Relaxed surfaces of Pt2B5Ru2Ir3 (P3m1)

Miller indices refer to the conventional cell with roughly a = 2.8 Å, c = 18.8 Å. A slab's termination, or an adsorbate's site, needn't be the most stable one. Unless it was free, the lattice is the bulk crystal's, which may come from another functional.

A (0001) slab (5 B, 3 Ir, 2 Pt and 2 Ru atoms), relaxed in RPBE with the first 6 atoms held:
12
Lattice="2.9143 0 0 -1.4571 2.5238 0 0 0 30.9667" pbc="T T F"
Pt 0 0 5.932
B 0 1.683 7.278
Ru 0 0 8.782
B 0 1.683 10.263
Ir 0 0 11.63
Ir 0 1.683 14
B 0 0 15.334
Ir 0 1.683 16.841
B 0 0 18.301
Ru 0 1.683 19.685
B 0 0 21.214
Pt 0 1.683 22.54

A (0001) slab with OH added as an adsorbate (35 B, 1 H, 21 Ir, 1 O, 14 Pt and 14 Ru atoms), relaxed in RPBE with the first 42 atoms held:
86
Lattice="-1.4571 7.5715 0 -7.2857 2.5238 0 0 0 30.9667" pbc="T T F"
Pt -2.914 1.683 5.94
Pt -7.286 4.206 5.94
Pt -4.371 4.206 5.94
Pt -1.457 4.206 5.94
Pt -5.829 6.73 5.94
Pt -2.914 6.73 5.94
Pt -7.286 9.254 5.94
B 0 0 7.267
B -4.371 2.524 7.267
B -1.457 2.524 7.267
B -5.829 5.048 7.267
B -2.914 5.048 7.267
B -7.286 7.571 7.267
B -4.371 7.571 7.267
Ru -2.914 1.683 8.794
Ru -7.286 4.206 8.794
Ru -4.371 4.206 8.794
Ru -1.457 4.206 8.794
Ru -5.829 6.73 8.794
Ru -2.914 6.73 8.794
Ru -7.286 9.254 8.794
B 0 0 10.186
B -4.371 2.524 10.186
B -1.457 2.524 10.186
B -5.829 5.048 10.186
B -2.914 5.048 10.186
B -7.286 7.571 10.186
B -4.371 7.571 10.186
Ir -2.914 1.683 11.631
Ir -7.286 4.206 11.631
Ir -4.371 4.206 11.631
Ir -1.457 4.206 11.631
Ir -5.829 6.73 11.631
Ir -2.914 6.73 11.631
Ir -7.286 9.254 11.631
B 0 0 13.135
B -4.371 2.524 13.135
B -1.457 2.524 13.135
B -5.829 5.048 13.135
B -2.914 5.048 13.135
B -7.286 7.571 13.135
B -4.371 7.571 13.135
Ir -2.917 1.683 14.469
Ir -7.286 4.207 14.475
Ir -4.37 4.209 14.469
Ir -1.455 4.204 14.469
Ir -5.828 6.731 14.47
Ir -2.914 6.729 14.475
Ir -7.286 9.255 14.475
Ir -4.365 2.514 16.839
Ir -1.449 2.531 16.841
Ir -5.826 5.045 16.841
Ir -2.92 5.048 16.84
Ir -7.283 7.57 16.843
Ir -4.368 7.571 16.841
Ir -7.283 2.523 16.89
B -2.905 1.683 18.213
B -7.283 4.216 18.227
B -4.371 4.2 18.213
B -1.457 4.211 18.215
B -5.825 6.729 18.215
B -2.921 6.724 18.226
B -7.273 9.248 18.226
Ru -7.283 2.522 19.746
Ru -4.367 2.525 19.682
Ru -1.455 2.522 19.684
Ru -5.826 5.048 19.688
Ru -2.91 5.045 19.681
Ru -7.282 7.571 19.691
Ru -4.369 7.57 19.683
B -2.899 1.68 21.184
B -7.279 4.194 21.183
B -4.387 4.195 21.186
B -1.451 4.219 21.188
B -5.834 6.724 21.203
B -2.908 6.73 21.171
B -7.292 9.259 21.18
Pt -4.352 2.503 22.516
Pt -1.442 2.55 22.512
Pt -2.943 5.038 22.503
Pt -5.834 5.052 22.539
Pt -7.269 7.575 22.536
Pt -4.375 7.556 22.516
Pt -7.271 2.528 22.578
O -1.58 7.479 24.58
H -6.643 2.89 24.972

A (0001) slab with OH added as an adsorbate (35 B, 1 H, 21 Ir, 1 O, 14 Pt and 14 Ru atoms), relaxed in RPBE with the first 42 atoms held:
86
Lattice="-1.4571 7.5715 0 -7.2857 2.5238 0 0 0 30.9667" pbc="T T F"
Pt 0 0 5.932
Pt -4.371 2.524 5.932
Pt -1.457 2.524 5.932
Pt -5.829 5.048 5.932
Pt -2.914 5.048 5.932
Pt -7.286 7.571 5.932
Pt -4.371 7.571 5.932
B -2.914 1.683 7.278
B -7.286 4.206 7.278
B -4.371 4.206 7.278
B -1.457 4.206 7.278
B -5.829 6.73 7.278
B -2.914 6.73 7.278
B -7.286 9.254 7.278
Ru 0 0 8.782
Ru -4.371 2.524 8.782
Ru -1.457 2.524 8.782
Ru -5.829 5.048 8.782
Ru -2.914 5.048 8.782
Ru -7.286 7.571 8.782
Ru -4.371 7.571 8.782
B -2.914 1.683 10.263
B -7.286 4.206 10.263
B -4.371 4.206 10.263
B -1.457 4.206 10.263
B -5.829 6.73 10.263
B -2.914 6.73 10.263
B -7.286 9.254 10.263
Ir 0 0 11.63
Ir -4.371 2.524 11.63
Ir -1.457 2.524 11.63
Ir -5.829 5.048 11.63
Ir -2.914 5.048 11.63
Ir -7.286 7.571 11.63
Ir -4.371 7.571 11.63
Ir -2.914 1.683 14
Ir -7.286 4.206 14
Ir -4.371 4.206 14
Ir -1.457 4.206 14
Ir -5.829 6.73 14
Ir -2.914 6.73 14
Ir -7.286 9.254 14
B 0 0 15.335
B -4.372 2.524 15.331
B -1.457 2.524 15.334
B -5.829 5.047 15.334
B -2.914 5.048 15.333
B -7.285 7.571 15.332
B -4.371 7.572 15.332
Ir -2.915 1.685 16.833
Ir -4.374 4.208 16.836
Ir -1.458 4.205 16.835
Ir -5.825 6.729 16.835
Ir -2.912 6.73 16.837
Ir -7.288 9.252 16.833
Ir -7.286 4.207 16.872
B -4.374 2.526 18.285
B -1.461 2.526 18.296
B -5.826 5.049 18.298
B -2.915 5.047 18.289
B -7.285 7.568 18.284
B -4.368 7.572 18.286
B -1.457 7.568 18.297
Ru -2.915 1.679 19.668
Ru -7.287 4.206 19.734
Ru -4.37 4.207 19.676
Ru -1.458 4.206 19.673
Ru -5.832 6.731 19.672
Ru -2.914 6.73 19.679
Ru -7.283 9.254 19.669
B -7.283 2.527 21.195
B -4.396 2.54 21.205
B -1.462 2.525 21.187
B -5.834 5.046 21.198
B -2.922 5.052 21.229
B -7.282 7.554 21.207
B -4.352 7.576 21.208
Pt -2.944 1.71 22.496
Pt -4.375 4.222 22.536
Pt -1.474 4.205 22.517
Pt -5.793 6.738 22.51
Pt -2.899 6.719 22.537
Pt -7.293 9.225 22.512
Pt -7.278 4.198 22.565
O -7.435 4.273 24.563
H -6.649 3.853 24.96

A (0001) slab with OH added as an adsorbate (35 B, 1 H, 21 Ir, 1 O, 14 Pt and 14 Ru atoms), relaxed in RPBE with the first 42 atoms held:
86
Lattice="-1.4571 7.5715 0 -7.2857 2.5238 0 0 0 30.9667" pbc="T T F"
Pt -2.914 1.683 5.94
Pt -7.286 4.206 5.94
Pt -4.371 4.206 5.94
Pt -1.457 4.206 5.94
Pt -5.829 6.73 5.94
Pt -2.914 6.73 5.94
Pt -7.286 9.254 5.94
B 0 0 7.267
B -4.371 2.524 7.267
B -1.457 2.524 7.267
B -5.829 5.048 7.267
B -2.914 5.048 7.267
B -7.286 7.571 7.267
B -4.371 7.571 7.267
Ru -2.914 1.683 8.794
Ru -7.286 4.206 8.794
Ru -4.371 4.206 8.794
Ru -1.457 4.206 8.794
Ru -5.829 6.73 8.794
Ru -2.914 6.73 8.794
Ru -7.286 9.254 8.794
B 0 0 10.186
B -4.371 2.524 10.186
B -1.457 2.524 10.186
B -5.829 5.048 10.186
B -2.914 5.048 10.186
B -7.286 7.571 10.186
B -4.371 7.571 10.186
Ir -2.914 1.683 11.631
Ir -7.286 4.206 11.631
Ir -4.371 4.206 11.631
Ir -1.457 4.206 11.631
Ir -5.829 6.73 11.631
Ir -2.914 6.73 11.631
Ir -7.286 9.254 11.631
B 0 0 13.135
B -4.371 2.524 13.135
B -1.457 2.524 13.135
B -5.829 5.048 13.135
B -2.914 5.048 13.135
B -7.286 7.571 13.135
B -4.371 7.571 13.135
Ir -2.915 1.682 14.472
Ir -7.287 4.205 14.477
Ir -4.376 4.211 14.468
Ir -1.458 4.198 14.472
Ir -5.826 6.733 14.469
Ir -2.911 6.729 14.471
Ir -7.288 9.257 14.471
Ir -4.396 2.524 16.837
Ir -5.847 5.057 16.833
Ir -2.933 5.066 16.838
Ir -7.315 7.584 16.843
Ir -4.402 7.58 16.834
Ir -0.02 0.007 16.875
Ir -1.48 2.54 16.878
B -2.944 1.687 18.221
B -7.302 4.217 18.231
B -4.387 4.209 18.202
B -1.483 4.224 18.225
B -5.862 6.747 18.209
B -2.951 6.744 18.217
B -7.304 9.26 18.227
Ru -4.4 2.533 19.68
Ru -1.486 2.543 19.727
Ru -5.848 5.062 19.66
Ru -2.94 5.052 19.687
Ru -7.32 7.584 19.703
Ru -4.399 7.579 19.667
Ru -1.479 7.567 19.729
B -7.251 4.239 21.108
B -2.965 1.704 21.156
B -4.343 4.199 21.182
B -1.494 4.196 21.227
B -2.957 6.704 21.19
B -5.918 6.759 21.181
B -7.349 9.238 21.251
Pt -0.06 0.076 22.542
Pt -4.403 2.511 22.517
Pt -1.427 2.46 22.523
Pt -5.779 5.066 22.469
Pt -4.463 7.572 22.461
Pt -2.912 5.062 22.562
Pt -7.355 7.584 22.598
O -0.805 1.362 24.316
H -1.575 0.959 24.762

A (0001) slab with O2H added as an adsorbate (35 B, 1 H, 21 Ir, 2 O, 14 Pt and 14 Ru atoms), relaxed in RPBE with the first 42 atoms held:
87
Lattice="-1.4571 7.5715 0 -7.2857 2.5238 0 0 0 30.9667" pbc="T T F"
Pt -2.914 1.683 5.94
Pt -7.286 4.206 5.94
Pt -4.371 4.206 5.94
Pt -1.457 4.206 5.94
Pt -5.829 6.73 5.94
Pt -2.914 6.73 5.94
Pt -7.286 9.254 5.94
B 0 0 7.267
B -4.371 2.524 7.267
B -1.457 2.524 7.267
B -5.829 5.048 7.267
B -2.914 5.048 7.267
B -7.286 7.571 7.267
B -4.371 7.571 7.267
Ru -2.914 1.683 8.794
Ru -7.286 4.206 8.794
Ru -4.371 4.206 8.794
Ru -1.457 4.206 8.794
Ru -5.829 6.73 8.794
Ru -2.914 6.73 8.794
Ru -7.286 9.254 8.794
B 0 0 10.186
B -4.371 2.524 10.186
B -1.457 2.524 10.186
B -5.829 5.048 10.186
B -2.914 5.048 10.186
B -7.286 7.571 10.186
B -4.371 7.571 10.186
Ir -2.914 1.683 11.631
Ir -7.286 4.206 11.631
Ir -4.371 4.206 11.631
Ir -1.457 4.206 11.631
Ir -5.829 6.73 11.631
Ir -2.914 6.73 11.631
Ir -7.286 9.254 11.631
B 0 0 13.135
B -4.371 2.524 13.135
B -1.457 2.524 13.135
B -5.829 5.048 13.135
B -2.914 5.048 13.135
B -7.286 7.571 13.135
B -4.371 7.571 13.135
Ir -2.917 1.682 14.478
Ir -7.287 4.211 14.467
Ir -4.371 4.2 14.471
Ir -1.455 4.206 14.469
Ir -5.826 6.729 14.473
Ir -2.913 6.73 14.473
Ir -7.287 9.254 14.47
Ir -1.436 2.52 16.834
Ir -5.813 5.046 16.836
Ir -2.908 5.051 16.838
Ir -7.27 7.567 16.831
Ir -8.719 10.077 16.836
Ir -4.347 2.525 16.876
Ir -4.351 7.571 16.889
B -2.889 1.686 18.236
B -7.263 4.192 18.198
B -4.356 4.208 18.222
B -1.446 4.209 18.2
B -5.821 6.723 18.216
B -2.886 6.723 18.224
B -7.264 9.242 18.219
Ru -7.265 2.519 19.676
Ru -4.355 2.524 19.734
Ru -1.43 2.524 19.662
Ru -5.809 5.039 19.682
Ru -2.896 5.043 19.686
Ru -7.268 7.562 19.668
Ru -4.346 7.555 19.746
B -2.838 1.693 21.119
B -7.241 4.189 21.177
B -4.351 4.22 21.205
B -1.473 4.224 21.179
B -5.809 6.704 21.182
B -2.906 6.733 21.201
B -7.29 9.235 21.173
Pt -4.32 2.503 22.534
Pt -1.397 2.539 22.476
Pt -5.801 5.031 22.541
Pt -2.914 5.08 22.548
Pt -7.302 7.544 22.492
Pt -8.712 10.07 22.512
Pt -4.41 7.635 22.568
O -4.53 8.026 24.589
O -3.869 1.716 24.756
H -6.185 8.912 25.053

A (0001) slab with O2H added as an adsorbate (35 B, 1 H, 21 Ir, 2 O, 14 Pt and 14 Ru atoms), relaxed in RPBE with the first 42 atoms held:
87
Lattice="-1.4571 7.5715 0 -7.2857 2.5238 0 0 0 30.9667" pbc="T T F"
Pt 0 0 5.932
Pt -4.371 2.524 5.932
Pt -1.457 2.524 5.932
Pt -5.829 5.048 5.932
Pt -2.914 5.048 5.932
Pt -7.286 7.571 5.932
Pt -4.371 7.571 5.932
B -2.914 1.683 7.278
B -7.286 4.206 7.278
B -4.371 4.206 7.278
B -1.457 4.206 7.278
B -5.829 6.73 7.278
B -2.914 6.73 7.278
B -7.286 9.254 7.278
Ru 0 0 8.782
Ru -4.371 2.524 8.782
Ru -1.457 2.524 8.782
Ru -5.829 5.048 8.782
Ru -2.914 5.048 8.782
Ru -7.286 7.571 8.782
Ru -4.371 7.571 8.782
B -2.914 1.683 10.263
B -7.286 4.206 10.263
B -4.371 4.206 10.263
B -1.457 4.206 10.263
B -5.829 6.73 10.263
B -2.914 6.73 10.263
B -7.286 9.254 10.263
Ir 0 0 11.63
Ir -4.371 2.524 11.63
Ir -1.457 2.524 11.63
Ir -5.829 5.048 11.63
Ir -2.914 5.048 11.63
Ir -7.286 7.571 11.63
Ir -4.371 7.571 11.63
Ir -2.914 1.683 14
Ir -7.286 4.206 14
Ir -4.371 4.206 14
Ir -1.457 4.206 14
Ir -5.829 6.73 14
Ir -2.914 6.73 14
Ir -7.286 9.254 14
B 0 0 15.336
B -4.374 2.524 15.334
B -1.459 2.523 15.332
B -5.828 5.047 15.331
B -2.913 5.05 15.332
B -7.285 7.572 15.333
B -4.37 7.57 15.332
Ir -2.922 1.679 16.832
Ir -7.288 4.207 16.829
Ir -4.365 4.206 16.831
Ir -1.455 4.207 16.828
Ir -5.827 6.73 16.829
Ir -2.913 6.732 16.86
Ir -7.29 9.256 16.871
B -0.001 0.002 18.306
B -4.371 2.527 18.292
B -1.466 2.522 18.277
B -5.824 5.047 18.272
B -2.908 5.046 18.29
B -7.287 7.567 18.289
B -4.371 7.573 18.29
Ru -2.917 1.682 19.673
Ru -7.286 4.213 19.651
Ru -4.373 4.209 19.667
Ru -1.456 4.202 19.658
Ru -5.825 6.73 19.669
Ru -2.921 6.731 19.712
Ru -7.275 9.252 19.733
B -7.277 2.577 21.137
B -4.379 2.525 21.218
B -1.507 2.496 21.203
B -2.921 5.018 21.195
B -5.795 5.068 21.198
B -7.255 7.553 21.199
B -4.397 7.588 21.219
Pt -4.348 4.206 22.524
Pt -1.454 4.167 22.479
Pt -7.279 4.256 22.462
Pt -2.897 6.752 22.516
Pt -2.962 1.686 22.554
Pt -5.807 6.726 22.552
Pt -7.366 9.238 22.556
O -7.738 9.323 24.579
O -1.937 6.753 24.766
H -2.047 5.825 25.07

A (0001) slab with O2H added as an adsorbate (35 B, 1 H, 21 Ir, 2 O, 14 Pt and 14 Ru atoms), relaxed in RPBE with the first 42 atoms held:
87
Lattice="-1.4571 7.5715 0 -7.2857 2.5238 0 0 0 30.9667" pbc="T T F"
Pt 0 0 5.932
Pt -4.371 2.524 5.932
Pt -1.457 2.524 5.932
Pt -5.829 5.048 5.932
Pt -2.914 5.048 5.932
Pt -7.286 7.571 5.932
Pt -4.371 7.571 5.932
B -2.914 1.683 7.278
B -7.286 4.206 7.278
B -4.371 4.206 7.278
B -1.457 4.206 7.278
B -5.829 6.73 7.278
B -2.914 6.73 7.278
B -7.286 9.254 7.278
Ru 0 0 8.782
Ru -4.371 2.524 8.782
Ru -1.457 2.524 8.782
Ru -5.829 5.048 8.782
Ru -2.914 5.048 8.782
Ru -7.286 7.571 8.782
Ru -4.371 7.571 8.782
B -2.914 1.683 10.263
B -7.286 4.206 10.263
B -4.371 4.206 10.263
B -1.457 4.206 10.263
B -5.829 6.73 10.263
B -2.914 6.73 10.263
B -7.286 9.254 10.263
Ir 0 0 11.63
Ir -4.371 2.524 11.63
Ir -1.457 2.524 11.63
Ir -5.829 5.048 11.63
Ir -2.914 5.048 11.63
Ir -7.286 7.571 11.63
Ir -4.371 7.571 11.63
Ir -2.914 1.683 14
Ir -7.286 4.206 14
Ir -4.371 4.206 14
Ir -1.457 4.206 14
Ir -5.829 6.73 14
Ir -2.914 6.73 14
Ir -7.286 9.254 14
B 0 0.001 15.334
B -4.372 2.524 15.332
B -1.456 2.524 15.334
B -5.829 5.047 15.335
B -2.914 5.048 15.334
B -7.285 7.571 15.332
B -4.371 7.573 15.332
Ir -2.916 1.687 16.833
Ir -4.373 4.209 16.838
Ir -1.457 4.203 16.837
Ir -5.825 6.73 16.832
Ir -2.911 6.73 16.836
Ir -7.288 9.252 16.833
Ir -7.286 4.207 16.873
B -4.374 2.527 18.285
B -1.46 2.526 18.298
B -2.913 5.046 18.29
B -5.826 5.051 18.299
B -7.286 7.568 18.285
B -4.37 7.574 18.284
B -1.456 7.568 18.297
Ru -2.913 1.68 19.669
Ru -7.285 4.207 19.739
Ru -4.372 4.207 19.681
Ru -1.457 4.206 19.678
Ru -5.832 6.732 19.666
Ru -2.914 6.729 19.675
Ru -7.283 9.254 19.666
B -4.386 2.537 21.206
B -1.457 2.517 21.199
B -5.836 5.044 21.203
B -2.917 5.045 21.232
B -7.29 7.549 21.206
B -4.343 7.588 21.201
B -1.458 7.569 21.19
Pt -2.936 1.71 22.511
Pt -4.372 4.223 22.538
Pt -1.478 4.2 22.536
Pt -5.787 6.748 22.495
Pt -2.896 6.722 22.529
Pt -7.297 9.224 22.499
Pt -7.289 4.212 22.588
O -7.26 3.989 24.601
O -7.366 5.275 25.296
H -0.983 2.674 25.669
